Relaxed structures from a DFT study of Al at the coincidence interface of Cu(111) with N-terminated wurtzite AlN(000-1)

They can include metastable forms and reference structures, such as a clean host or a free molecule. Learned potentials proposed many of the starting structures, and made any amorphous part.

A periodic cell (Al37Cu88N36), relaxed in r2SCAN with the first 31 atoms held:
161
Lattice="8.849 2.1896 0 -6.3207 6.5687 0 0 0 24.7168" pbc="T T T"
N 1.268 1.197 20.802
N 4.221 1.946 20.802
N 7.165 2.668 20.793
N -0.849 3.388 20.788
N 2.096 4.128 20.802
N 5.052 4.867 20.788
N -2.939 5.585 20.788
N -0.002 6.317 20.793
N 2.95 7.044 20.793
Al 0.83 2.898 21.421
Al 3.788 3.657 21.421
Al -4.21 4.382 21.43
Al 6.73 4.368 21.43
Al -1.256 5.09 21.43
Al 1.677 5.837 21.444
Al -3.354 7.285 21.421
Al -0.411 8.023 21.444
Al 2.526 8.738 21.444
Cu -1.247 3.169 23.728
Cu 5.062 5.321 23.728
Cu -2.551 5.35 23.728
Cu -0.003 0.985 23.821
Cu 6.315 3.136 23.768
Cu 0.018 5.347 23.768
Cu 2.548 5.335 23.821
Cu -5.069 5.356 23.768
Cu -1.281 7.52 23.821
Cu 1.264 7.533 23.75
Cu 2.514 0.971 23.884
Cu 3.793 3.137 23.884
Cu 1.278 3.162 23.884
Cu -3.799 4.605 1.118
Cu -1.267 4.617 1.118
Cu 6.327 4.609 1.117
Cu -0.009 2.424 1.165
Cu 2.527 2.42 1.205
Cu 5.069 2.414 1.177
Cu 7.582 2.414 1.153
Cu 1.263 4.626 1.177
Cu 3.799 4.615 1.165
Cu -5.071 6.791 1.176
Cu -2.528 6.79 1.165
Cu 0.006 6.801 1.154
Cu 2.523 6.805 1.154
Cu -1.276 1.687 3.202
Cu 1.257 1.684 3.221
Cu 3.795 1.686 3.222
Cu 6.32 1.686 3.211
Cu -2.532 3.877 3.19
Cu -0.01 3.872 3.204
Cu 2.522 3.882 3.222
Cu 5.051 3.885 3.204
Cu -3.788 6.064 3.204
Cu -1.263 6.06 3.203
Cu 1.261 6.069 3.212
Cu 3.792 6.075 3.203
Cu 2.523 8.256 3.211
Cu -0.008 0.963 5.262
Cu 2.526 0.961 5.274
Cu -1.27 3.144 5.272
Cu 1.26 3.141 5.273
Cu 3.781 3.147 5.273
Cu 6.303 3.15 5.255
Cu -5.053 5.344 5.257
Cu -2.533 5.336 5.272
Cu -0.003 5.324 5.255
Cu 2.53 5.333 5.261
Cu 5.05 5.335 5.272
Cu -1.275 7.521 5.261
Cu 1.259 7.526 5.254
Cu 0.016 2.423 7.345
Cu 5.037 2.41 7.31
Cu 7.582 2.431 7.276
Cu -3.809 4.581 7.328
Cu -1.285 4.62 7.328
Cu 1.265 4.593 7.311
Cu 3.782 4.576 7.346
Cu 6.336 4.604 7.329
Cu -5.061 6.803 7.311
Cu -2.558 6.807 7.344
Cu -0.026 6.786 7.276
Cu 2.535 6.778 7.276
Cu 2.52 2.413 7.365
Cu 6.362 1.693 9.279
Cu 1.218 6.091 9.281
Cu 2.511 8.195 9.281
Cu -1.167 1.663 9.417
Cu 5.147 3.846 9.378
Cu -2.535 3.867 9.435
Cu -0.038 3.961 9.374
Cu -3.865 5.985 9.377
Cu 3.724 5.974 9.414
Cu -1.313 6.152 9.411
Cu 1.318 1.622 9.47
Cu 3.805 1.758 9.467
Cu 2.443 3.843 9.474
Cu 1.252 7.518 11.327
Cu 5.357 2.028 11.394
Cu 0.163 2.694 11.355
Cu 3.946 4.331 11.356
Cu -3.948 4.488 11.403
Cu 6.498 4.538 11.404
Cu -1.297 4.798 11.403
Cu 1.453 5.065 11.397
Cu -5.567 6.73 11.396
Cu -2.857 6.802 11.354
Al 2.527 2.42 11.985
N 5.907 1.475 13.24
N 1.656 5.822 13.241
N 2.547 8.726 13.245
N 2.946 0.821 13.253
N 0.932 2.859 13.253
N 3.704 3.584 13.254
N 6.742 4.367 13.325
N -1.266 5.098 13.323
N 4.633 6.556 13.324
Al 7.186 2.666 13.823
Al -0.831 3.391 13.848
Al 5.046 4.845 13.848
Al -2.954 5.597 13.847
Al -0.015 6.333 13.822
Al 2.938 7.022 13.823
Al 1.227 1.143 13.953
Al 4.285 1.934 13.953
Al 2.071 4.187 13.953
N 1.267 1.198 15.811
N 4.218 1.942 15.811
N 7.174 2.659 15.753
N -0.825 3.389 15.759
N 2.098 4.126 15.811
N 5.042 4.841 15.759
N -2.955 5.604 15.758
N -0.002 6.327 15.752
N 2.938 7.037 15.753
Al 0.835 2.904 16.413
Al 3.791 3.647 16.413
Al 6.743 4.363 16.351
Al -1.261 5.102 16.35
Al 1.673 5.844 16.39
Al 4.629 6.559 16.351
Al -3.364 7.284 16.413
Al -0.402 8.019 16.39
Al 2.519 8.729 16.389
N 0.842 2.905 18.299
N 3.789 3.642 18.299
N 6.739 4.368 18.262
N -1.262 5.097 18.261
N 1.683 5.831 18.284
N 4.635 6.562 18.261
N -3.367 7.29 18.299
N -0.419 8.019 18.284
N 2.527 8.745 18.284
Al 1.263 1.199 18.904
Al 4.22 1.939 18.904
Al 7.163 2.67 18.893
Al -0.852 3.394 18.884
Al 2.101 4.13 18.904
Al 5.059 4.864 18.884
Al -2.944 5.579 18.884
Al -0.003 6.314 18.893
Al 2.952 7.044 18.893

A periodic cell (Al36Cu88N36), relaxed in r2SCAN with the first 31 atoms held:
160
Lattice="8.849 2.1896 0 -6.3207 6.5687 0 0 0 24.7168" pbc="T T T"
N 1.268 1.197 20.802
N 4.221 1.946 20.802
N 7.165 2.668 20.793
N -0.849 3.388 20.788
N 2.096 4.128 20.802
N 5.052 4.867 20.788
N -2.939 5.585 20.788
N -0.002 6.317 20.793
N 2.95 7.044 20.793
Al 0.83 2.898 21.421
Al 3.788 3.657 21.421
Al -4.21 4.382 21.43
Al 6.73 4.368 21.43
Al -1.256 5.09 21.43
Al 1.677 5.837 21.444
Al -3.354 7.285 21.421
Al -0.411 8.023 21.444
Al 2.526 8.738 21.444
Cu -1.247 3.169 23.728
Cu 5.062 5.321 23.728
Cu -2.551 5.35 23.728
Cu -0.003 0.985 23.821
Cu 6.315 3.136 23.768
Cu 0.018 5.347 23.768
Cu 2.548 5.335 23.821
Cu -5.069 5.356 23.768
Cu -1.281 7.52 23.821
Cu 1.264 7.533 23.75
Cu 2.514 0.971 23.884
Cu 3.793 3.137 23.884
Cu 1.278 3.162 23.884
Cu -3.8 4.604 1.124
Cu -1.268 4.618 1.124
Cu 6.327 4.608 1.124
Cu -0.009 2.425 1.173
Cu 2.527 2.42 1.213
Cu 5.069 2.414 1.184
Cu 7.582 2.414 1.163
Cu 1.261 4.626 1.185
Cu 3.798 4.614 1.173
Cu -5.071 6.79 1.184
Cu -2.53 6.791 1.173
Cu 0.005 6.801 1.163
Cu 2.522 6.803 1.163
Cu -1.276 1.688 3.217
Cu 1.256 1.682 3.234
Cu 3.794 1.686 3.235
Cu 6.318 1.685 3.226
Cu -2.533 3.876 3.203
Cu -0.014 3.873 3.218
Cu 2.52 3.882 3.235
Cu 5.053 3.885 3.219
Cu -3.789 6.061 3.218
Cu -1.266 6.059 3.218
Cu 1.26 6.068 3.228
Cu 3.792 6.071 3.218
Cu 2.522 8.255 3.227
Cu -0.009 0.964 5.285
Cu 2.525 0.957 5.288
Cu -1.273 3.149 5.3
Cu 1.255 3.144 5.287
Cu 3.784 3.151 5.287
Cu 6.309 3.152 5.278
Cu -5.056 5.338 5.278
Cu -2.536 5.333 5.3
Cu -0.009 5.329 5.278
Cu 2.529 5.335 5.284
Cu 5.053 5.337 5.3
Cu -1.276 7.521 5.283
Cu 1.258 7.527 5.278
Cu 5.049 2.415 7.328
Cu 7.586 2.426 7.314
Cu 1.251 4.599 7.329
Cu -5.063 6.786 7.328
Cu -0.029 6.79 7.314
Cu 2.528 6.772 7.314
Cu 0.008 2.423 7.37
Cu 2.519 2.411 7.353
Cu -3.815 4.58 7.371
Cu -1.283 4.622 7.371
Cu 3.785 4.579 7.371
Cu 6.337 4.598 7.371
Cu -2.557 6.798 7.368
Cu 6.369 1.702 9.329
Cu 1.207 6.094 9.329
Cu 2.512 8.184 9.329
Cu 1.311 1.615 9.432
Cu 3.813 1.757 9.428
Cu -0.032 3.939 9.436
Cu 2.439 3.851 9.436
Cu 5.124 3.853 9.436
Cu -3.851 6.003 9.436
Cu -1.155 1.673 9.474
Cu -2.536 3.869 9.452
Cu 3.724 5.959 9.473
Cu -1.328 6.16 9.469
Cu 5.344 2.063 11.418
Cu 0.465 2.712 11.434
Cu 3.817 4.071 11.435
Cu -3.93 4.487 11.437
Cu 6.489 4.554 11.438
Cu -1.307 4.78 11.438
Cu 1.425 5.039 11.421
Cu -5.537 6.721 11.418
Cu -3.034 7.054 11.432
Cu 1.246 7.517 11.456
N 5.914 1.469 13.212
N 1.659 5.831 13.214
N 2.538 8.725 13.219
N 0.828 2.9 13.319
N 3.792 3.656 13.319
N 6.737 4.378 13.334
N -1.271 5.088 13.333
N 4.646 6.556 13.334
N -3.355 7.28 13.319
Al 7.181 2.678 13.822
Al -0.022 6.323 13.822
Al 2.951 7.022 13.822
Al 1.274 1.199 13.859
Al 4.215 1.947 13.859
Al -0.848 3.393 13.899
Al 2.096 4.121 13.859
Al 5.058 4.86 13.899
Al -2.946 5.582 13.898
N 7.172 2.662 15.75
N -0.002 6.325 15.749
N 2.941 7.039 15.75
N 1.265 1.199 15.773
N 4.219 1.94 15.773
N -0.842 3.394 15.804
N 2.1 4.128 15.773
N 5.055 4.856 15.805
N -2.949 5.586 15.804
Al 0.844 2.904 16.375
Al 3.787 3.641 16.375
Al 6.743 4.361 16.373
Al -1.258 5.104 16.372
Al 1.678 5.832 16.363
Al 4.627 6.561 16.373
Al -3.367 7.292 16.375
Al -0.415 8.022 16.364
Al 2.528 8.74 16.363
N 0.845 2.905 18.288
N 3.787 3.64 18.288
N 6.74 4.363 18.284
N -1.258 5.1 18.283
N 1.684 5.83 18.277
N 4.631 6.564 18.284
N -3.368 7.293 18.288
N -0.42 8.019 18.277
N 2.528 8.747 18.277
Al 1.265 1.202 18.884
Al 4.218 1.94 18.885
Al 7.164 2.664 18.881
Al -0.845 3.393 18.872
Al 2.102 4.128 18.885
Al 5.054 4.86 18.872
Al -2.946 5.586 18.872
Al 0.001 6.317 18.881
Al 2.948 7.046 18.881

A periodic cell (Al37Cu87N36), relaxed in r2SCAN with the first 31 atoms held:
160
Lattice="8.849 2.1896 0 -6.3207 6.5687 0 0 0 24.7168" pbc="T T T"
N 1.268 1.197 20.802
N 4.221 1.946 20.802
N 7.165 2.668 20.793
N -0.849 3.388 20.788
N 2.096 4.128 20.802
N 5.052 4.867 20.788
N -2.939 5.585 20.788
N -0.002 6.317 20.793
N 2.95 7.044 20.793
Al 0.83 2.898 21.421
Al 3.788 3.657 21.421
Al -4.21 4.382 21.43
Al 6.73 4.368 21.43
Al -1.256 5.09 21.43
Al 1.677 5.837 21.444
Al -3.354 7.285 21.421
Al -0.411 8.023 21.444
Al 2.526 8.738 21.444
Cu -1.247 3.169 23.728
Cu 5.062 5.321 23.728
Cu -2.551 5.35 23.728
Cu -0.003 0.985 23.821
Cu 6.315 3.136 23.768
Cu 0.018 5.347 23.768
Cu 2.548 5.335 23.821
Cu -5.069 5.356 23.768
Cu -1.281 7.52 23.821
Cu 1.264 7.533 23.75
Cu 2.514 0.971 23.884
Cu 3.793 3.137 23.884
Cu 1.278 3.162 23.884
Cu -3.8 4.606 1.119
Cu -1.265 4.619 1.12
Cu 6.328 4.607 1.119
Cu -0.009 2.426 1.173
Cu 2.528 2.422 1.215
Cu 5.071 2.412 1.186
Cu 7.584 2.414 1.164
Cu 1.265 4.628 1.187
Cu 3.801 4.615 1.173
Cu -5.071 6.793 1.185
Cu -2.528 6.791 1.173
Cu 0.007 6.804 1.165
Cu 2.522 6.805 1.165
Cu -1.275 1.688 3.215
Cu 1.254 1.688 3.235
Cu 3.795 1.682 3.236
Cu 6.321 1.685 3.233
Cu -2.531 3.878 3.185
Cu -0.01 3.879 3.217
Cu 2.528 3.885 3.236
Cu 5.058 3.883 3.217
Cu -3.792 6.062 3.216
Cu -1.261 6.061 3.216
Cu 1.262 6.07 3.233
Cu 3.793 6.076 3.216
Cu 2.523 8.257 3.232
Cu -0.011 0.963 5.29
Cu 2.516 0.956 5.286
Cu 3.794 3.142 5.286
Cu 6.315 3.146 5.29
Cu -1.271 3.151 5.276
Cu 1.263 3.156 5.286
Cu -5.061 5.34 5.29
Cu -2.534 5.332 5.276
Cu -0.001 5.337 5.29
Cu 2.533 5.341 5.289
Cu 5.058 5.338 5.276
Cu -1.269 7.519 5.29
Cu 1.261 7.527 5.293
Cu 0.012 2.429 7.335
Cu 2.523 2.415 7.345
Cu 7.59 2.41 7.35
Cu -3.806 4.59 7.348
Cu -1.276 4.618 7.349
Cu 3.791 4.582 7.336
Cu 6.332 4.603 7.348
Cu -2.556 6.802 7.336
Cu 5.062 2.408 7.354
Cu 1.26 4.617 7.355
Cu -5.074 6.788 7.353
Cu -0.007 6.804 7.351
Cu 2.515 6.785 7.351
Cu -1.194 1.666 9.396
Cu 1.282 1.655 9.426
Cu 3.801 1.717 9.426
Cu 6.361 1.725 9.446
Cu -0.022 3.904 9.419
Cu 2.489 3.866 9.427
Cu 5.092 3.87 9.419
Cu -3.819 6.031 9.417
Cu 3.738 6.004 9.396
Cu -1.293 6.135 9.396
Cu 1.199 6.076 9.448
Cu 2.538 8.19 9.445
Al -2.532 3.874 9.485
Cu 0.041 0.809 11.433
Cu 2.657 0.837 11.42
Cu 1.093 3.088 11.421
Cu 3.825 3.315 11.421
Cu -4.018 4.517 11.407
Cu 6.513 4.465 11.408
Cu -1.232 4.845 11.408
Cu 2.383 5.365 11.434
Cu -1.166 7.633 11.435
Cu 1.26 7.518 11.553
N 8.813 2.195 13.239
N 1.717 5.85 13.236
N -0.42 7.977 13.237
N 0.846 2.914 13.326
N 3.795 3.631 13.325
N -4.205 4.383 13.307
N 6.723 4.368 13.308
N -1.256 5.08 13.308
N -3.379 7.287 13.326
Al 7.127 2.667 13.841
Al 0.014 6.281 13.843
Al 2.969 7.073 13.842
Al 1.255 1.206 13.877
Al 4.216 1.926 13.877
Al -0.849 3.379 13.863
Al 2.111 4.131 13.877
Al 5.045 4.866 13.862
Al -2.934 5.586 13.863
N 1.258 1.202 15.785
N 4.219 1.932 15.784
N 7.152 2.658 15.76
N -0.845 3.386 15.783
N 2.106 4.132 15.784
N 5.049 4.86 15.782
N -2.942 5.588 15.782
N 0.011 6.308 15.76
N 2.948 7.057 15.76
Al 0.841 2.91 16.375
Al 3.794 3.639 16.375
Al 6.734 4.364 16.365
Al -1.258 5.094 16.365
Al 1.693 5.836 16.373
Al 4.635 6.566 16.365
Al -3.372 7.285 16.375
Al -0.419 8.007 16.373
Al 2.517 8.75 16.373
N 0.844 2.908 18.288
N 3.79 3.639 18.288
N 6.737 4.365 18.278
N -1.259 5.097 18.278
N 1.689 5.832 18.283
N 4.634 6.564 18.278
N -3.37 7.29 18.288
N -0.421 8.014 18.282
N 2.524 8.75 18.282
Al 1.263 1.203 18.884
Al 4.217 1.937 18.884
Al 7.16 2.665 18.882
Al -0.847 3.391 18.872
Al 2.104 4.128 18.884
Al 5.054 4.861 18.873
Al -2.944 5.585 18.873
Al 0.002 6.313 18.882
Al 2.951 7.049 18.882

A periodic cell (Al36Cu88N36), relaxed in r2SCAN with the first 31 atoms held:
160
Lattice="8.849 2.1896 0 -6.3207 6.5687 0 0 0 24.7168" pbc="T T T"
N 1.268 1.197 20.802
N 4.221 1.946 20.802
N 7.165 2.668 20.793
N -0.849 3.388 20.788
N 2.096 4.128 20.802
N 5.052 4.867 20.788
N -2.939 5.585 20.788
N -0.002 6.317 20.793
N 2.95 7.044 20.793
Al 0.83 2.898 21.421
Al 3.788 3.657 21.421
Al -4.21 4.382 21.43
Al 6.73 4.368 21.43
Al -1.256 5.09 21.43
Al 1.677 5.837 21.444
Al -3.354 7.285 21.421
Al -0.411 8.023 21.444
Al 2.526 8.738 21.444
Cu -1.247 3.169 23.728
Cu 5.062 5.321 23.728
Cu -2.551 5.35 23.728
Cu -0.003 0.985 23.821
Cu 6.315 3.136 23.768
Cu 0.018 5.347 23.768
Cu 2.548 5.335 23.821
Cu -5.069 5.356 23.768
Cu -1.281 7.52 23.821
Cu 1.264 7.533 23.75
Cu 2.514 0.971 23.884
Cu 3.793 3.137 23.884
Cu 1.278 3.162 23.884
Cu -3.801 4.606 1.122
Cu -1.266 4.62 1.123
Cu 6.328 4.608 1.122
Cu -0.009 2.427 1.175
Cu 2.528 2.421 1.217
Cu 5.07 2.413 1.189
Cu 7.583 2.414 1.166
Cu 1.265 4.628 1.19
Cu 3.8 4.615 1.175
Cu -5.072 6.793 1.188
Cu -2.53 6.791 1.175
Cu 0.006 6.803 1.167
Cu 2.522 6.805 1.167
Cu -1.275 1.689 3.221
Cu 1.253 1.688 3.24
Cu 3.794 1.683 3.24
Cu 6.321 1.685 3.237
Cu -2.532 3.879 3.192
Cu -0.012 3.881 3.221
Cu 2.526 3.885 3.24
Cu 5.059 3.884 3.222
Cu -3.793 6.061 3.221
Cu -1.264 6.062 3.222
Cu 1.262 6.071 3.237
Cu 3.792 6.074 3.222
Cu 2.521 8.257 3.237
Cu -0.009 0.963 5.297
Cu 2.516 0.957 5.29
Cu 3.794 3.146 5.29
Cu 6.315 3.149 5.295
Cu -1.272 3.154 5.287
Cu 1.26 3.158 5.291
Cu -5.063 5.341 5.295
Cu -2.535 5.335 5.287
Cu -0.003 5.34 5.296
Cu 2.529 5.343 5.297
Cu 5.057 5.34 5.286
Cu -1.269 7.525 5.297
Cu 1.26 7.53 5.301
Cu 0.011 2.428 7.34
Cu 2.522 2.415 7.348
Cu 3.788 4.583 7.341
Cu -2.555 6.802 7.341
Cu 5.06 2.414 7.365
Cu 7.59 2.411 7.359
Cu -3.808 4.591 7.353
Cu -1.277 4.619 7.354
Cu 1.253 4.614 7.367
Cu 6.33 4.603 7.353
Cu -5.07 6.785 7.364
Cu -0.01 6.806 7.36
Cu 2.513 6.784 7.36
Cu -1.202 1.677 9.391
Cu 1.282 1.651 9.429
Cu 3.804 1.721 9.43
Cu -2.533 3.874 9.436
Cu -0.047 3.897 9.428
Cu 2.484 3.869 9.43
Cu 5.095 3.897 9.426
Cu -3.8 6.015 9.425
Cu 3.749 6.007 9.392
Cu -1.298 6.125 9.392
Cu 6.357 1.73 9.456
Cu 1.197 6.073 9.458
Cu 2.543 8.192 9.455
Cu 0.018 0.834 11.434
Cu 2.648 0.838 11.417
Cu 1.101 3.096 11.418
Cu 3.828 3.309 11.418
Cu -3.962 4.445 11.4
Cu 6.547 4.549 11.4
Cu -1.327 4.834 11.401
Cu 2.413 5.377 11.435
Cu -1.174 7.602 11.436
Cu 1.26 7.522 11.557
N 8.812 2.196 13.232
N 1.719 5.85 13.23
N -0.42 7.975 13.231
N 0.846 2.916 13.323
N 3.796 3.63 13.322
N -4.205 4.38 13.3
N 6.726 4.369 13.3
N -1.259 5.082 13.3
N -3.381 7.287 13.322
Al 7.126 2.667 13.834
Al 0.015 6.28 13.835
Al 2.97 7.074 13.835
Al 1.253 1.208 13.873
Al 4.216 1.925 13.873
Al -0.848 3.381 13.858
Al 2.113 4.132 13.873
Al 5.047 4.864 13.858
Al -2.938 5.586 13.858
N 1.257 1.203 15.781
N 4.219 1.931 15.781
N 7.151 2.658 15.755
N -0.844 3.387 15.779
N 2.107 4.132 15.781
N 5.05 4.859 15.778
N -2.944 5.588 15.779
N 0.011 6.308 15.755
N 2.949 7.058 15.755
Al 0.841 2.911 16.372
Al 3.794 3.639 16.372
Al 6.735 4.364 16.362
Al -1.259 5.094 16.362
Al 1.693 5.836 16.37
Al 4.634 6.565 16.362
Al -3.373 7.285 16.372
Al -0.419 8.006 16.369
Al 2.516 8.75 16.369
N 0.844 2.908 18.286
N 3.79 3.639 18.286
N 6.738 4.365 18.276
N -1.259 5.097 18.276
N 1.689 5.832 18.28
N 4.633 6.564 18.276
N -3.371 7.29 18.286
N -0.421 8.014 18.28
N 2.523 8.749 18.28
Al 1.263 1.203 18.883
Al 4.217 1.937 18.883
Al 7.16 2.665 18.881
Al -0.847 3.391 18.872
Al 2.105 4.128 18.883
Al 5.054 4.861 18.872
Al -2.944 5.585 18.872
Al 0.002 6.313 18.881
Al 2.951 7.049 18.881
